KRbCdCl2Br2 (Cmcm)

KRbCdCl2Br2 was built from Rb2CdCl2Br2 (I4/mmm; itself a constructed crystal) by replacing 50% of the Rb by K in an ordered pattern.

HSE06: hybrid DFT (VASP), gave the structure
r2SCAN: meta-GGA DFT (VASP), relaxed for itself
PET-OMAD-S+D3(BJ): machine-learned potential, relaxed for itself

Computing times, on virtual CPUs of a shared Intel Xeon server
Method | k-points | One run
HSE06 (VASP) | 2×2×2 | 4.8 min on 8 CPUs
r2SCAN (VASP) | 4×4×4 | 4.1 min on 6 CPUs
MS1 (VASP) | 4×4×4 | 2.9 min on 8 CPUs
HSEsol (VASP) | 2×2×2 | 2.5 min on 12 CPUs
PET-OMAD-S+D3(BJ) | n/a | under 1 s on 1 CPU
One run is the wall time to compute the 14-atom cell from scratch, at fixed geometry with those k-points, plus any analysis of its bands, orbitals and charges, which differs between methods. Semilocal runs correct the energies, forces and stresses of HSE06 (VASP) for a coarse k-mesh, and a single run's time leaves them out.

The formation energy's elemental references include the Br2 molecule. The HSE06 k-mesh is coarse, which can put its gap about 0.05 eV off.

The crystal is orthorhombic (Cmcm). Its primitive cell in fractional coordinates:
a, b, c = 7.459, 7.456, 9.179 Å; α, β, γ = 113.96°, 90°, 90°
Cl 0.75 0.25 0
Cl 0.25 0.75 0
Cl 0.25 0.25 0
Cl 0.75 0.75 0
Br 0 0.1648 0.3295
Br 0.5 0.6612 0.3223
Br 0.5 0.3352 0.6705
Br 0 0.8388 0.6777
K 0 0.3667 0.7334
K 0.5 0.1333 0.2666
Rb 0.5 0.8635 0.727
Rb 0 0.6365 0.273
Cd 0 0.0015 0.0031
Cd 0.5 0.4985 0.9969

At 0 K, PET-OMAD-S+D3(BJ) finds a vibration that is very soft or unstable.

Property | Method and value
Band gap (eV) | HSE06 gives 4.06, r2SCAN gives 3.42
Formation energy (eV/atom) | HSE06 gives −1.639, r2SCAN gives −1.793, PET-OMAD-S+D3(BJ) gives −1.660
Volume per atom (Å³) | HSE06 gives 33.32, r2SCAN gives 32.59, PET-OMAD-S+D3(BJ) gives 30.28
Bulk modulus (GPa) | PET-OMAD-S+D3(BJ) gives 24
Harmonic-mean electron mass (m_e) | r2SCAN gives 0.465

In HSE06 the valence edge is mainly Br p.